Relaxed point defects in MoBeB (P63/mmc)

Each is one defect in a periodic cell, named by the atoms that it adds and removes. Nearby atoms may have rearranged, and its site needn't be the most stable one. Unless it was free, the lattice is the bulk crystal's, which may come from another functional.

One interstitial H atom (B16Be16HMo16), relaxed in LDA with the lattice free:
49
Lattice="0 -5.5473 -6.0923 0 -5.5473 6.0923 -6.4021 5.5473 0" pbc="T T T"
Be -3.18 -3.693 -4.555
B -3.169 -1.846 -4.567
Be -4.765 -0.927 -4.558
B -1.572 -4.624 -4.43
Mo -3.177 -5.55 -3.044
Mo -4.774 -2.773 -3.041
Mo -1.572 -2.765 -3.043
Mo -6.368 -0.003 -3.044
B -6.359 -3.689 -1.552
B -1.572 -6.468 -1.513
Be -4.768 -4.622 -1.521
Be -1.572 -4.621 -1.519
B -3.172 -3.697 -1.512
Be -3.173 -1.853 -1.521
Be -6.37 -1.845 -1.521
B -4.771 -0.925 -1.513
B -1.572 -0.935 -1.543
Be -4.777 0.926 -1.521
B -6.373 1.85 -1.512
Be -6.372 3.694 -1.521
Mo -1.572 -8.278 0.002
Mo -6.336 -5.568 0.002
Mo -3.171 -5.546 0.004
Mo -4.77 -2.772 0.003
Mo -1.572 -2.774 0.002
Mo -6.374 0.001 0.004
Mo -3.209 -0.021 0.002
Mo -4.775 2.775 0.003
H -1.572 0.926 0.128
Be -1.572 -6.46 1.533
B -4.768 -4.625 1.528
B -1.572 -4.618 1.526
Be -6.365 -3.693 1.537
Be -3.171 -3.698 1.527
B -3.178 -1.852 1.527
B -6.376 -1.846 1.526
Be -4.78 -0.927 1.534
Be -1.572 -0.934 1.535
B -4.777 0.923 1.528
Be -6.374 1.85 1.527
B -6.368 3.696 1.527
Mo -3.173 -5.547 3.055
Mo -4.771 -2.773 3.051
Mo -1.572 -2.771 3.053
Mo -6.372 0 3.055
Be -1.572 -4.62 4.55
B -3.186 -3.689 4.541
Be -3.175 -1.845 4.571
B -4.774 -0.925 4.579
